Relaxed structures from a DFT study of these cases:
- Hf in place of one Mo atom in the top plane of the Mo(110) surface
- Hf in place of one Mo atom 2.1 Å below the Mo(110) surface
- Hf in place of one Mo atom 4.4 Å below the Mo(110) surface

They can include metastable forms, forms that only their symmetry keeps from distorting, and reference structures, such as a clean host or a free molecule. Many lattices were held, and may come from another functional. Learned potentials proposed many of the starting structures, and made any amorphous part.

A slab (1 Hf and 47 Mo atoms), relaxed in rev-vdW-DF2 with the first 16 atoms held:
48
Lattice="7.7127 0 0 -2.5709 7.2716 0 0 0 24.6" pbc="T T F"
Mo 0 0 5.5
Mo 2.571 0.909 5.5
Mo 5.142 1.818 5.5
Mo 0 2.727 5.5
Mo 2.571 3.636 5.5
Mo 5.142 4.545 5.5
Mo 0 5.454 5.5
Mo 2.571 6.363 5.5
Mo 3.856 0 7.727
Mo 6.427 0.909 7.727
Mo 1.286 1.818 7.727
Mo 3.856 2.727 7.727
Mo -1.286 3.636 7.727
Mo 1.286 4.545 7.727
Mo 3.856 5.454 7.727
Mo -1.286 6.363 7.727
Mo 2.571 0.909 9.948
Mo 0 2.727 9.948
Mo 0 -0.001 9.96
Mo 5.142 1.818 9.965
Mo 2.571 3.636 9.96
Mo 5.14 4.546 9.958
Mo 0 5.454 9.965
Mo 2.573 6.361 9.958
Mo 6.43 0.911 12.18
Mo 1.285 1.818 12.191
Mo 3.853 2.724 12.18
Mo 6.422 3.639 12.19
Mo 1.284 4.541 12.18
Mo 3.856 5.454 12.187
Mo -1.284 6.366 12.18
Mo 1.29 7.268 12.19
Mo 2.561 0.916 14.399
Mo 5.142 1.818 14.419
Mo 0.01 2.72 14.399
Mo 2.58 3.649 14.446
Mo 5.148 4.54 14.413
Mo 0 5.454 14.419
Mo 2.565 6.367 14.413
Mo 5.133 7.259 14.446
Mo 6.447 0.993 16.549
Mo 3.837 2.642 16.548
Mo 6.421 3.64 16.544
Mo 1.212 4.498 16.549
Mo -1.212 6.409 16.549
Mo 1.292 7.267 16.544
Mo 1.285 1.818 16.577
Hf 3.856 5.454 16.817

A slab (1 Hf and 47 Mo atoms), relaxed in rev-vdW-DF2 with the first 16 atoms held:
48
Lattice="7.7127 0 0 -2.5709 7.2716 0 0 0 24.6" pbc="T T F"
Mo 0 0 5.5
Mo 2.571 0.909 5.5
Mo 5.142 1.818 5.5
Mo 0 2.727 5.5
Mo 2.571 3.636 5.5
Mo 5.142 4.545 5.5
Mo 0 5.454 5.5
Mo 2.571 6.363 5.5
Mo 3.856 0 7.727
Mo 6.427 0.909 7.727
Mo 1.286 1.818 7.727
Mo 3.856 2.727 7.727
Mo -1.286 3.636 7.727
Mo 1.286 4.545 7.727
Mo 3.856 5.454 7.727
Mo -1.286 6.363 7.727
Mo 2.571 0.909 9.955
Mo 5.145 1.821 9.956
Mo 0.002 2.726 9.965
Mo 2.573 3.639 9.956
Mo 5.142 4.545 9.955
Mo -0.001 5.45 9.956
Mo 2.57 6.364 9.965
Mo 5.139 7.269 9.956
Mo 6.428 0.909 12.193
Mo 1.266 1.832 12.162
Mo 3.864 2.738 12.185
Mo 6.422 3.64 12.183
Mo 1.286 4.545 12.193
Mo 3.863 5.45 12.183
Mo -1.293 6.352 12.185
Mo 1.305 7.258 12.162
Hf 2.571 0.909 14.428
Mo 5.178 1.842 14.442
Mo 2.581 3.678 14.442
Mo 5.142 4.545 14.444
Mo -0.009 5.412 14.442
Mo 5.106 7.249 14.442
Mo -0.013 2.736 14.454
Mo 2.584 6.354 14.454
Mo 6.428 0.91 16.574
Mo 1.236 1.853 16.626
Mo 3.863 2.737 16.564
Mo 6.416 3.644 16.612
Mo 1.286 4.545 16.574
Mo 3.868 5.446 16.612
Mo -1.292 6.354 16.564
Mo 1.335 7.237 16.626

A slab (1 Hf and 47 Mo atoms), relaxed in rev-vdW-DF2 with the first 16 atoms held:
48
Lattice="7.7127 0 0 -2.5709 7.2716 0 0 0 24.6" pbc="T T F"
Mo 0 0 5.5
Mo 2.571 0.909 5.5
Mo 5.142 1.818 5.5
Mo 0 2.727 5.5
Mo 2.571 3.636 5.5
Mo 5.142 4.545 5.5
Mo 0 5.454 5.5
Mo 2.571 6.363 5.5
Mo 3.856 0 7.727
Mo 6.427 0.909 7.727
Mo 1.286 1.818 7.727
Mo 3.856 2.727 7.727
Mo -1.286 3.636 7.727
Mo 1.286 4.545 7.727
Mo 3.856 5.454 7.727
Mo -1.286 6.363 7.727
Mo 2.547 0.926 9.932
Mo 2.594 6.346 9.932
Mo 0 0 9.965
Mo 5.143 1.82 9.965
Mo -0.008 2.732 9.953
Mo 2.571 3.636 9.965
Mo 5.149 4.54 9.953
Mo -0.002 5.452 9.965
Hf 3.856 0 12.204
Mo 6.467 0.933 12.202
Mo 1.273 1.827 12.204
Mo 3.865 2.773 12.202
Mo -1.286 3.636 12.202
Mo 1.276 4.5 12.202
Mo 3.869 5.445 12.204
Mo -1.326 6.339 12.202
Mo -0.001 0.001 14.459
Mo 2.551 0.923 14.49
Mo 5.148 1.828 14.459
Mo -0.006 2.732 14.465
Mo 2.57 3.636 14.458
Mo 5.147 4.541 14.466
Mo -0.007 5.445 14.459
Mo 2.589 6.35 14.49
Mo 3.855 0.001 16.592
Mo 6.426 0.912 16.594
Mo 1.294 1.813 16.579
Mo 3.857 2.729 16.595
Mo -1.287 3.637 16.586
Mo 1.282 4.545 16.594
Mo 3.846 5.462 16.579
Mo -1.287 6.362 16.594
